Ca2BN2H (R-3m)

This crystal was built from Ba2BN2H (R-3m; itself a constructed crystal) by replacing Ba by Ca.

The geometry is from HSE06 (VASP, 520 eV cutoff) under symmetry constraints. Single-point runs followed with HLE17 (VASP). Values from r2SCAN (VASP) and the machine-learned potential PET-MAD-S 1.6 follow a separate relaxation.

Computing times, on virtual CPUs of a shared Intel Xeon server
Method | k-points | One run
HSE06 (VASP) | 4×4×4 | not given
r2SCAN (VASP) | 7×7×7 | not given
HLE17 (VASP) | 7×7×7 | not given
TASK (GPAW) | 7×7×7 | 14 min on 2 CPUs
M06-SX (VASP) | 4×4×4 | not given
PET-MAD-S 1.6 | n/a | under 1 s on 1 CPU
One run is the wall time to compute the 6-atom cell from scratch, at fixed geometry with those k-points, plus any analysis of its bands, orbitals and charges, which differs between methods. Semilocal runs correct the energies, forces and stresses of HSE06 (VASP) for a coarse k-mesh, and a single run's time leaves them out.

HLE17 is the meta-GGA TPSS with its exchange raised by a quarter and its correlation halved, for band gaps. The HSE06 k-mesh is coarse, which can put its gap about 0.05 eV off.

Property | Method and value
Band gap (eV) | HSE06 gives 4.23, r2SCAN gives 3.48, HLE17 gives 4.06
Formation energy (eV/atom) | HSE06 gives −1.032, r2SCAN gives −1.156, PET-MAD-S 1.6 gives −1.142
Volume per atom (Å³) | HSE06 gives 15.73, r2SCAN gives 15.65, PET-MAD-S 1.6 gives 15.58
Bulk modulus (GPa) | PET-MAD-S 1.6 gives 46
Harmonic-mean electron mass (m_e) | r2SCAN gives 1.488, HLE17 gives 2.407
Shear modulus (GPa) | PET-MAD-S 1.6 gives 17
Debye temperature from elasticity (K) | PET-MAD-S 1.6 gives 375
Highest TO phonon at Γ (cm⁻¹) | PET-MAD-S 1.6 gives 1742

In HSE06 the gap is direct; the valence edge is mainly N p.

At 0 K, PBEsol in the program Quantum ESPRESSO finds no imaginary vibration at the zone centre.

The crystal is trigonal (R-3m). Its primitive cell in POSCAR format:
Ca2BN2H
1.0
-3.7655 0 0
1.8828 -3.261 0
1.8828 1.087 7.6858
H B N Ca
1 1 2 2
Direct
0 0.5 0.5
0 0 0
0.1158 0.0579 0.1737
0.8842 0.9421 0.8263
0.4789 0.2394 0.7183
0.5211 0.7606 0.2817

Ca has 3 H at 2.75 and 3 N at 2.33 Å.